Relaxed structures: CuGa2 with Fe on 1 of 7 Cu sites and Sb on 3 of 14 Ga sites

The cell and atoms relaxed within their starting symmetry. The learned potential PET-MAD chose the sites of any additives.

The crystal (Cu6FeGa11Sb3), relaxed in r2SCAN:
21
Lattice="6.5999 0.0353 0.1267 1.3611 7.0083 -0.056 2.8038 2.073 7.681" pbc="T T T"
Cu 0.24 0.104 0.177
Sb 4.682 1.781 0.419
Ga 7.302 4.893 0.992
Cu 5.254 6.346 0.965
Ga 2.038 0.995 1.743
Ga 4.721 4.057 1.923
Fe 2.743 5.627 2.203
Ga 7.417 7.235 2.732
Ga 2.058 3.283 2.761
Cu 6.703 4.828 3.473
Ga 4.772 6.485 3.507
Ga 5.919 2.422 3.954
Cu 4.051 4.178 4.314
Ga 8.759 5.871 4.752
Sb 3.246 1.7 5.147
Cu 7.7 3.379 5.373
Ga 6.25 5.407 5.837
Ga 8.545 7.92 6.198
Cu 5.424 2.647 6.605
Sb 3.734 4.715 6.954
Ga 6.092 7.291 7.489
